Relaxed point defects in V4C3 (Cmmm)

Each is one defect in a periodic cell, named by the atoms that it adds and removes. Nearby atoms may have rearranged, and its site needn't be the most stable one. Unless it was free, the lattice is the bulk crystal's, which may come from another functional.

One interstitial Be atom (BeC36V48), relaxed in r2SCAN with the lattice free:
85
Lattice="-5.7911 -8.2488 0 -5.7911 8.2488 0 5.7911 0 -8.7476" pbc="T T T"
C 1.431 -6.2 -8.741
V -1.424 -4.124 -8.746
V 1.341 -4.124 -8.733
C -4.336 -2.06 -8.743
C -1.452 -2.06 -8.743
C 1.431 -2.048 -8.741
V -4.283 -0.002 -8.747
V -1.505 -0.002 -8.747
V 1.508 0.004 -8.747
V 4.286 0.004 -8.747
C -1.428 2.049 -8.741
C 1.455 2.061 -8.743
C 4.339 2.061 -8.743
V -1.338 4.125 -8.733
V 1.428 4.125 -8.746
C -1.428 6.201 -8.741
V -0.008 -6.12 -7.285
C -0.034 -4.124 -7.266
V -0.008 -2.127 -7.285
V -2.894 -1.997 -7.286
V 2.897 -1.989 -7.282
C -2.894 0.002 -7.287
C 2.897 -0.001 -7.287
V -2.894 1.991 -7.282
V 2.897 1.998 -7.286
V 0.011 2.128 -7.285
C 0.038 4.125 -7.266
V 0.011 6.122 -7.285
C -1.445 -6.187 -5.828
V -4.388 -4.124 -5.818
V -1.4 -4.124 -5.818
C -4.343 -2.06 -5.828
C -1.445 -2.06 -5.828
C 1.448 -2.06 -5.834
V -7.296 0.001 -5.831
V -4.283 0.001 -5.831
V -1.505 0.001 -5.831
V 1.508 0.001 -5.831
C -4.343 2.062 -5.834
C -1.445 2.062 -5.834
C 1.448 2.062 -5.828
V -4.388 4.125 -5.844
V -1.4 4.125 -5.844
C -1.445 6.188 -5.834
C -2.894 -8.247 -4.375
V -2.894 -6.258 -4.38
V -5.799 -2.127 -4.378
V 0.011 -2.127 -4.378
V -2.894 -1.989 -4.38
C -2.894 -0.001 -4.375
V -2.894 1.998 -4.376
V -5.78 2.128 -4.378
V -0.008 2.128 -4.378
C -5.753 4.125 -4.396
C -0.034 4.125 -4.396
V -2.894 6.252 -4.376
C -4.36 -6.2 -2.921
V -4.45 -4.124 -2.929
V -1.338 -4.124 -2.929
C -7.243 -2.06 -2.919
C -4.36 -2.048 -2.921
C -1.428 -2.048 -2.921
V -7.296 -0.002 -2.915
V -4.283 0.003 -2.915
V -1.505 0.003 -2.915
V 1.508 -0.002 -2.915
C -7.219 2.049 -2.921
C -4.336 2.061 -2.919
C -1.452 2.061 -2.919
V -4.363 4.125 -2.916
V -1.424 4.125 -2.916
C -4.336 6.189 -2.919
V -5.81 -6.128 -1.457
C -5.822 -4.124 -1.457
Be -2.894 -4.124 -1.457
V -5.81 -2.119 -1.457
V -8.685 -2.008 -1.457
V -2.894 -2.002 -1.457
C -8.685 -0.017 -1.457
C -2.894 0.018 -1.457
V -8.685 2.003 -1.457
V -2.894 2.009 -1.457
V -5.769 2.121 -1.457
C -5.757 4.125 -1.457
V -5.769 6.129 -1.457
